Relaxed point defects in TaTeCl9 (C2/c)

Each is one defect in a periodic cell, named by the atoms that it adds and removes. Nearby atoms may have rearranged, and its site needn't be the most stable one. Unless it was free, the lattice is the bulk crystal's, which may come from another functional.

Zr in place of one Ta atom (Cl72Ta7Te8Zr, charge +1), loosely relaxed in r2SCAN+rVV10:
88
Lattice="-10.7667 -3.1126 -0.129 0 -12.4505 0 -5.576 0 18.2998" pbc="T T T"
Cl -3.111 -10.085 0.288
Cl -3.084 -3.868 0.331
Cl -9.088 -14.91 0.823
Cl -9.127 -8.721 0.926
Cl -4.603 -13.006 1.081
Cl -4.597 -6.768 1.177
Cl -10.811 -11.919 1.445
Cl -10.664 -5.632 1.546
Cl -5.917 -10.062 2.136
Ta -3.892 -11.124 2.152
Ta -3.827 -4.894 2.225
Cl -5.841 -3.801 2.251
Te -9.876 -13.679 2.637
Cl -1.715 -12.123 2.552
Cl -1.68 -5.944 2.568
Te -9.847 -7.454 2.763
Cl -7.894 -12.536 2.998
Cl -7.773 -6.478 3.102
Cl -3.077 -9.267 3.554
Cl -2.907 -3.062 3.578
Cl -4.512 -12.263 4.274
Cl -4.45 -5.981 4.384
Cl -8.842 -2.947 4.706
Cl -9.01 -9.28 4.78
Cl -10.856 -12.667 5.227
Cl -10.593 -6.299 5.277
Cl -5.83 -9.49 5.743
Cl -5.585 -3.012 5.81
Te -3.718 -10.303 6.13
Te -3.545 -4.041 6.191
Cl -11.889 -9.061 6.379
Zr -9.434 -13.985 6.688
Cl -7.513 -12.68 6.711
Ta -9.755 -8.045 6.805
Cl -7.772 -6.886 6.835
Cl -3.094 -8.413 7.338
Cl -2.706 -2.183 7.381
Cl -10.048 -3.888 7.536
Cl -4.364 -11.574 7.994
Cl -9.036 -9.851 7.988
Cl -4.377 -5.214 8.049
Cl -10.677 -13.197 8.534
Cl -8.061 -3.144 8.459
Cl -10.604 -6.995 8.645
Cl -6.187 -2.335 9.395
Cl -6.064 -8.692 9.537
Cl -12.023 -9.945 10.125
Cl -7.745 -11.928 10.293
Cl -7.583 -5.779 10.272
Cl -11.984 -3.686 10.298
Cl -13.692 -12.973 10.511
Cl -13.67 -6.728 10.525
Cl -4.674 -12.719 11.216
Ta -6.74 -7.575 11.402
Cl -8.738 -8.701 11.548
Cl -4.598 -6.481 11.59
Cl -8.7 -2.449 11.583
Ta -6.847 -1.122 11.568
Te -12.82 -11.28 11.864
Te -12.818 -5.09 11.959
Cl -10.799 -12.385 12.131
Cl -10.812 -6.186 12.229
Cl -5.753 -9.291 12.846
Cl -5.717 -2.883 12.795
Cl -7.292 -12.404 13.522
Cl -7.321 -6.328 13.476
Cl -11.833 -9.541 13.845
Cl -11.858 -3.345 13.918
Cl -13.408 -12.501 14.459
Cl -13.397 -6.319 14.547
Cl -8.529 -9.166 15.118
Cl -8.482 -2.937 15.171
Te -6.447 -8.192 15.431
Cl -14.635 -9.69 15.613
Te -6.4 -1.988 15.569
Cl -14.646 -3.527 15.72
Cl -10.473 -11.881 15.848
Ta -12.482 -10.769 15.907
Cl -10.44 -5.671 15.901
Ta -12.451 -4.595 15.99
Cl -5.616 -10.043 16.592
Cl -5.55 -3.817 16.669
Cl -11.712 -8.942 17.045
Cl -11.712 -2.742 17.099
Cl -7.158 -6.956 17.29
Cl -7.12 -0.776 17.41
Cl -13.238 -11.859 17.758
Cl -13.186 -5.677 17.847

Zr in place of one Ta atom (Cl72Ta7Te8Zr, atomic moments summing to 0.8 μB), loosely relaxed in r2SCAN+rVV10:
88
Lattice="-10.7667 -3.1126 -0.129 0 -12.4505 0 -5.576 0 18.2998" pbc="T T T"
Cl -3.024 -10.016 0.416
Cl -3.096 -3.84 0.379
Cl -9.229 -14.913 0.932
Cl -9.196 -8.71 0.949
Cl -4.341 -12.988 1.097
Cl -4.642 -6.738 1.087
Cl -10.766 -5.632 1.535
Cl -10.786 -11.883 1.596
Cl -5.898 -10.106 2.171
Ta -3.876 -4.915 2.232
Ta -3.847 -11.076 2.26
Cl -5.872 -3.784 2.262
Cl -1.734 -5.986 2.565
Cl -1.556 -12.051 2.703
Te -9.904 -13.681 2.819
Te -9.926 -7.427 2.779
Cl -7.831 -12.679 3.031
Cl -7.852 -6.429 3.057
Cl -3.045 -9.319 3.69
Cl -2.964 -3.166 3.686
Cl -4.48 -12.35 4.25
Cl -4.56 -6.116 4.291
Cl -9.169 -3.068 4.45
Cl -9.006 -9.244 4.731
Cl -10.654 -12.461 5.022
Cl -10.567 -6.271 5.327
Cl -5.753 -9.542 6.002
Cl -5.691 -3.253 5.969
Te -3.665 -10.528 6.327
Te -3.645 -4.29 6.271
Cl -11.995 -15.236 6.389
Cl -11.825 -9.084 6.452
Cl -7.667 -13.047 6.586
Zr -9.727 -14.208 6.816
Ta -9.676 -8.031 6.802
Cl -7.673 -6.924 6.759
Cl -2.804 -8.719 7.512
Cl -2.775 -2.506 7.49
Cl -8.888 -3.767 7.714
Cl -8.931 -9.85 7.949
Cl -4.387 -5.55 8.101
Cl -4.389 -11.775 8.155
Cl -10.456 -6.933 8.637
Cl -10.491 -13.081 8.718
Cl -5.889 -8.647 9.55
Cl -5.892 -2.431 9.524
Cl -11.957 -9.988 10.105
Cl -11.939 -3.765 10.087
Cl -7.403 -11.956 10.22
Cl -7.423 -5.726 10.232
Cl -13.547 -13.053 10.708
Cl -13.54 -6.82 10.683
Cl -8.665 -8.663 11.426
Ta -6.664 -7.54 11.386
Cl -8.665 -2.44 11.405
Ta -6.662 -1.331 11.362
Cl -4.518 -6.483 11.709
Cl -4.506 -0.277 11.695
Te -12.697 -11.258 11.927
Te -12.695 -5.024 11.908
Cl -10.636 -6.037 12.233
Cl -10.633 -12.254 12.251
Cl -5.763 -3.082 12.834
Cl -5.765 -9.29 12.859
Cl -7.32 -12.562 13.431
Cl -7.334 -6.326 13.448
Cl -11.811 -9.428 13.916
Cl -11.809 -3.202 13.906
Cl -13.371 -12.404 14.497
Cl -13.379 -6.165 14.489
Cl -8.492 -9.163 15.118
Cl -8.487 -2.939 15.095
Te -6.431 -8.147 15.418
Te -6.42 -1.934 15.393
Cl -14.624 -9.606 15.649
Cl -14.625 -3.365 15.641
Cl -10.468 -11.772 15.922
Cl -10.475 -5.543 15.917
Ta -12.473 -10.659 15.961
Ta -12.477 -4.424 15.957
Cl -5.589 -3.723 16.644
Cl -5.579 -9.935 16.655
Cl -11.72 -8.842 17.125
Cl -11.721 -2.607 17.122
Cl -7.165 -0.658 17.216
Cl -7.176 -6.89 17.253
Cl -13.236 -11.771 17.805
Cl -13.251 -5.527 17.799

Zr in place of one Ta atom (Cl144Ta15Te16Zr, charge -1), relaxed in r2SCAN+rVV10:
176
Lattice="10.7667 -9.3379 0.129 -10.7667 -15.5632 -0.129 -5.1907 3.1126 -18.4289" pbc="T T T"
Cl -8.293 -13.136 -18.033
Cl -8.289 -6.913 -18.038
Cl 2.466 -10.024 -17.905
Cl 2.463 -3.8 -17.913
Cl -14.362 -11.788 -17.491
Cl -3.601 -14.896 -17.367
Cl -9.814 -9.831 -17.355
Cl -3.604 -8.67 -17.374
Cl -3.611 -2.436 -17.369
Cl -9.821 -16.055 -17.349
Cl 0.94 -12.944 -17.226
Cl 0.915 -6.71 -17.243
Cl -5.162 -18.05 -16.757
Cl -5.184 -11.843 -16.758
Cl -5.184 -5.607 -16.769
Cl -5.188 0.625 -16.759
Ta -9.071 -14.237 -16.187
Cl -11.069 -13.118 -16.153
Ta -9.069 -8.014 -16.193
Cl -11.066 -6.892 -16.162
Ta 1.692 -11.125 -16.063
Ta 1.693 -4.9 -16.063
Cl -0.315 -10.011 -16.033
Cl -0.325 -3.785 -16.043
Cl -6.921 -15.284 -15.861
Cl -6.911 -9.063 -15.876
Cl -6.93 -2.843 -15.87
Cl 3.807 -5.975 -15.746
Te -4.332 -19.869 -15.465
Te -4.345 -13.649 -15.527
Te -4.342 -7.405 -15.54
Te -4.345 -1.168 -15.53
Cl -2.254 -18.864 -15.234
Cl -2.277 -12.636 -15.236
Cl -2.277 -6.406 -15.239
Cl -2.279 -0.175 -15.23
Cl -8.194 -18.719 -14.739
Cl -8.174 -12.484 -14.72
Cl -8.169 -6.263 -14.728
Cl 2.58 -9.375 -14.599
Cl -9.743 -15.456 -14.137
Cl -9.728 -9.231 -14.145
Cl 1.019 -12.349 -14.015
Cl 0.999 -6.123 -14.022
Cl -3.446 -21.716 -13.689
Cl -3.429 -15.448 -13.565
Cl -3.442 -9.232 -13.567
Cl -3.465 -3.003 -13.563
Cl -5.009 -18.619 -13.104
Cl -5.001 -12.487 -12.981
Cl -5.008 -6.263 -12.979
Cl -5.024 -0.036 -12.975
Cl -10.909 -12.615 -12.451
Cl -0.141 -15.745 -12.339
Cl -0.151 -9.525 -12.341
Cl -0.143 -3.286 -12.329
Te -8.86 -13.628 -12.158
Te -8.849 -7.415 -12.163
Te 1.924 -10.517 -12.033
Te 1.953 -4.313 -12.025
Cl -6.252 -15.289 -11.83
Cl -6.256 -9.068 -11.835
Cl -6.283 -2.836 -11.829
Cl 4.342 -5.889 -11.748
Cl -1.999 -19.282 -11.554
Zr -4.097 -20.425 -11.475
Ta -4.11 -14.251 -11.505
Cl -2.108 -13.115 -11.543
Ta -4.111 -8.012 -11.51
Cl -2.111 -6.895 -11.548
Ta -4.121 -1.773 -11.505
Cl -2.123 -0.671 -11.54
Cl -7.988 -18.067 -10.935
Cl -7.988 -11.835 -10.933
Cl -7.996 -5.61 -10.944
Cl 2.758 -8.713 -10.825
Cl -3.381 -22.393 -10.352
Cl -3.348 -16.054 -10.351
Cl -3.357 -9.83 -10.352
Cl -3.381 -3.605 -10.352
Cl -9.577 -14.889 -10.315
Cl -9.561 -8.663 -10.32
Cl 1.182 -11.78 -10.199
Cl 1.155 -5.553 -10.193
Cl -4.882 -13.133 -9.666
Cl -4.888 -6.913 -9.667
Cl -4.921 -19.28 -9.569
Cl 5.861 -10.031 -9.532
Cl -11.072 -11.764 -8.874
Cl -0.308 -14.871 -8.758
Cl -0.312 -8.647 -8.758
Cl -0.311 -2.431 -8.746
Cl -6.385 -16.215 -8.211
Cl -6.39 -9.999 -8.219
Cl -1.823 -18.178 -8.057
Cl 4.38 -13.112 -8.091
Cl -1.835 -11.952 -8.072
Cl 4.394 -6.879 -8.094
Cl -1.845 -5.73 -8.074
Cl -1.838 0.489 -8.056
Cl -7.972 -13.058 -7.606
Cl 2.798 -16.169 -7.482
Cl 2.804 -9.938 -7.496
Cl 2.795 -3.723 -7.478
Cl -3.083 -21.114 -6.867
Ta -1.089 -20.004 -6.92
Cl -3.087 -14.886 -6.879
Ta -1.085 -13.773 -6.919
Cl -3.089 -8.662 -6.879
Ta -1.084 -7.544 -6.921
Cl -3.087 -2.446 -6.865
Ta -1.082 -1.326 -6.912
Cl -9.703 -15.837 -6.708
Cl 1.078 -18.949 -6.578
Cl 1.066 -12.716 -6.591
Cl 1.056 -6.489 -6.589
Te -7.112 -17.494 -6.392
Te -7.134 -11.256 -6.383
Te 3.642 -14.37 -6.258
Te 3.657 -8.134 -6.276
Cl -5.049 -18.488 -6.064
Cl -5.063 -12.263 -6.085
Cl -5.059 -6.038 -6.085
Cl 5.717 -9.148 -5.957
Cl -0.18 -21.75 -5.433
Cl -0.188 -15.52 -5.447
Cl -0.191 -9.296 -5.446
Cl -0.188 -3.077 -5.431
Cl -1.754 -12.551 -4.86
Cl -1.76 -6.326 -4.859
Cl -1.744 -18.777 -4.846
Cl -1.753 -0.107 -4.845
Cl -6.221 -15.658 -4.405
Cl -6.219 -9.437 -4.412
Cl 4.546 -12.551 -4.282
Cl 4.546 -6.322 -4.281
Cl -7.786 -12.41 -3.825
Cl 2.98 -15.523 -3.697
Cl 2.98 -9.296 -3.697
Cl 2.979 -3.074 -3.689
Cl -2.921 -21.607 -3.184
Cl -2.924 -15.379 -3.189
Cl -2.92 -9.152 -3.19
Cl -2.917 -2.93 -3.177
Te -0.853 -20.607 -2.878
Te -0.859 -14.378 -2.884
Te -0.853 -8.147 -2.888
Te -0.849 -1.922 -2.875
Cl -9.043 -15.831 -2.688
Cl 1.732 -18.938 -2.556
Cl 1.726 -12.719 -2.556
Cl 1.721 -6.495 -2.558
Cl -4.889 -17.999 -2.39
Ta -6.896 -16.883 -2.353
Cl -4.886 -11.775 -2.396
Ta -6.895 -10.663 -2.351
Cl 5.878 -14.89 -2.265
Cl 5.878 -8.664 -2.264
Ta 3.874 -13.773 -2.226
Ta 3.875 -7.549 -2.229
Cl -0.013 -16.174 -1.659
Cl -0.011 -9.948 -1.663
Cl -0.012 -22.4 -1.647
Cl -0.01 -3.725 -1.648
Cl -6.143 -15.066 -1.197
Cl -6.136 -8.841 -1.201
Cl -1.598 -19.337 -1.054
Cl -1.595 -13.114 -1.053
Cl 4.625 -11.955 -1.073
Cl -1.595 -6.888 -1.055
Cl 4.621 -5.729 -1.074
Cl 9.173 -10.001 -0.918
Cl -7.667 -17.985 -0.515
Cl -7.666 -11.761 -0.519
Cl 3.099 -14.874 -0.388
Cl 3.098 -8.647 -0.389
